Relaxed structures: TiPdAl

In TiPdAl, every Al atom was replaced by In or Sn. Each began in the structure of TiPdAl, and the atoms and the lattice relaxed within its symmetry.

TiPdAl (P63/mmc), relaxed in SCAN+rVV10 (VASP):
{"group": "P6_3/mmc", "cell": {"a": 4.426, "c": 5.259}, "sites": [["Al", "2d", "1/3", "2/3", 0.75], ["Pd", "2c", "1/3", "2/3", 0.25], ["Ti", "2a", 0, 0, 0]]}

TiPdAl (P63/mmc), relaxed in LAK (VASP):
{"group": "P6_3/mmc", "cell": {"a": 4.476, "c": 5.465}, "sites": [["Al", "2d", "1/3", "2/3", 0.75], ["Pd", "2c", "1/3", "2/3", 0.25], ["Ti", "2a", 0, 0, 0]]}

TiPdAl (P63/mmc), relaxed in HSE12 (our DFT code):
{"group": "P6_3/mmc", "cell": {"a": 4.478, "c": 5.217}, "sites": [["Al", "2d", "1/3", "2/3", 0.75], ["Pd", "2c", "1/3", "2/3", 0.25], ["Ti", "2a", 0, 0, 0]]}

TiPdIn (P63/mmc), relaxed in optB88-vdW (VASP):
{"group": "P6_3/mmc", "cell": {"a": 4.675, "c": 5.54}, "sites": [["In", "2d", "1/3", "2/3", 0.75], ["Pd", "2c", "1/3", "2/3", 0.25], ["Ti", "2a", 0, 0, 0]]}

TiPdIn (P63/mmc), relaxed in SCAN+rVV10 (VASP):
{"group": "P6_3/mmc", "cell": {"a": 4.6, "c": 5.526}, "sites": [["In", "2d", "1/3", "2/3", 0.75], ["Pd", "2c", "1/3", "2/3", 0.25], ["Ti", "2a", 0, 0, 0]]}

TiPdIn (P63/mmc), relaxed in LAK (VASP):
{"group": "P6_3/mmc", "cell": {"a": 4.724, "c": 5.699}, "sites": [["In", "2d", "1/3", "2/3", 0.75], ["Pd", "2c", "1/3", "2/3", 0.25], ["Ti", "2a", 0, 0, 0]]}

TiPdIn (P63/mmc), relaxed in HSE06 (our DFT code):
{"group": "P6_3/mmc", "cell": {"a": 4.662, "c": 5.476}, "sites": [["In", "2d", "1/3", "2/3", 0.75], ["Pd", "2c", "1/3", "2/3", 0.25], ["Ti", "2a", 0, 0, 0]]}

TiPdIn (P63/mmc), relaxed in HSE12 (our DFT code):
{"group": "P6_3/mmc", "cell": {"a": 4.66, "c": 5.457}, "sites": [["In", "2d", "1/3", "2/3", 0.75], ["Pd", "2c", "1/3", "2/3", 0.25], ["Ti", "2a", 0, 0, 0]]}

TiPdSn (P63/mmc), relaxed in r2SCAN (our DFT code):
{"group": "P6_3/mmc", "cell": {"a": 4.582, "c": 5.768}, "sites": [["Pd", "2c", "1/3", "2/3", 0.25], ["Sn", "2d", "1/3", "2/3", 0.75], ["Ti", "2a", 0, 0, 0]]}

TiPdSn (P63/mmc), relaxed in PBEsol (our DFT code):
{"group": "P6_3/mmc", "cell": {"a": 4.553, "c": 5.714}, "sites": [["Pd", "2c", "1/3", "2/3", 0.25], ["Sn", "2d", "1/3", "2/3", 0.75], ["Ti", "2a", 0, 0, 0]]}

TiPdSn (P63/mmc), relaxed in optB88-vdW (VASP):
{"group": "P6_3/mmc", "cell": {"a": 4.613, "c": 5.778}, "sites": [["Pd", "2c", "1/3", "2/3", 0.25], ["Sn", "2d", "1/3", "2/3", 0.75], ["Ti", "2a", 0, 0, 0]]}

TiPdSn (P63/mmc), relaxed in SCAN+rVV10 (VASP):
{"group": "P6_3/mmc", "cell": {"a": 4.547, "c": 5.75}, "sites": [["Pd", "2c", "1/3", "2/3", 0.25], ["Sn", "2d", "1/3", "2/3", 0.75], ["Ti", "2a", 0, 0, 0]]}

TiPdSn (P63/mmc), relaxed in LAK (VASP):
{"group": "P6_3/mmc", "cell": {"a": 4.649, "c": 5.871}, "sites": [["Pd", "2c", "1/3", "2/3", 0.25], ["Sn", "2d", "1/3", "2/3", 0.75], ["Ti", "2a", 0, 0, 0]]}

TiPdSn (P63/mmc), relaxed in HSE06 (our DFT code):
{"group": "P6_3/mmc", "cell": {"a": 4.579, "c": 5.732}, "sites": [["Pd", "2c", "1/3", "2/3", 0.25], ["Sn", "2d", "1/3", "2/3", 0.75], ["Ti", "2a", 0, 0, 0]]}

TiPdSn (P63/mmc), relaxed in HSE12 (our DFT code):
{"group": "P6_3/mmc", "cell": {"a": 4.57, "c": 5.736}, "sites": [["Pd", "2c", "1/3", "2/3", 0.25], ["Sn", "2d", "1/3", "2/3", 0.75], ["Ti", "2a", 0, 0, 0]]}

TiPdIn (P63/mmc), held on the lattice of TiPdAl, relaxed in r2SCAN (our DFT code):
{"group": "P6_3/mmc", "cell": {"a": 4.453, "c": 5.315}, "sites": [["In", "2d", "1/3", "2/3", 0.75], ["Pd", "2c", "1/3", "2/3", 0.25], ["Ti", "2a", 0, 0, 0]]}

TiPdIn (P63/mmc), held on the lattice of TiPdAl, relaxed in PBEsol (our DFT code):
{"group": "P6_3/mmc", "cell": {"a": 4.442, "c": 5.242}, "sites": [["In", "2d", "1/3", "2/3", 0.75], ["Pd", "2c", "1/3", "2/3", 0.25], ["Ti", "2a", 0, 0, 0]]}

TiPdIn (P63/mmc), held on the lattice of TiPdAl, relaxed in optB88-vdW (VASP):
{"group": "P6_3/mmc", "cell": {"a": 4.486, "c": 5.283}, "sites": [["In", "2d", "1/3", "2/3", 0.75], ["Pd", "2c", "1/3", "2/3", 0.25], ["Ti", "2a", 0, 0, 0]]}

TiPdIn (P63/mmc), held on the lattice of TiPdAl, relaxed in SCAN+rVV10 (VASP):
{"group": "P6_3/mmc", "cell": {"a": 4.426, "c": 5.26}, "sites": [["In", "2d", "1/3", "2/3", 0.75], ["Pd", "2c", "1/3", "2/3", 0.25], ["Ti", "2a", 0, 0, 0]]}

TiPdIn (P63/mmc), held on the lattice of TiPdAl, relaxed in LAK (VASP):
{"group": "P6_3/mmc", "cell": {"a": 4.476, "c": 5.465}, "sites": [["In", "2d", "1/3", "2/3", 0.75], ["Pd", "2c", "1/3", "2/3", 0.25], ["Ti", "2a", 0, 0, 0]]}

TiPdIn (P63/mmc), held on the lattice of TiPdAl, relaxed in HSE06 (our DFT code):
{"group": "P6_3/mmc", "cell": {"a": 4.475, "c": 5.241}, "sites": [["In", "2d", "1/3", "2/3", 0.75], ["Pd", "2c", "1/3", "2/3", 0.25], ["Ti", "2a", 0, 0, 0]]}

TiPdIn (P63/mmc), held on the lattice of TiPdAl, relaxed in HSE12 (our DFT code):
{"group": "P6_3/mmc", "cell": {"a": 4.478, "c": 5.217}, "sites": [["In", "2d", "1/3", "2/3", 0.75], ["Pd", "2c", "1/3", "2/3", 0.25], ["Ti", "2a", 0, 0, 0]]}
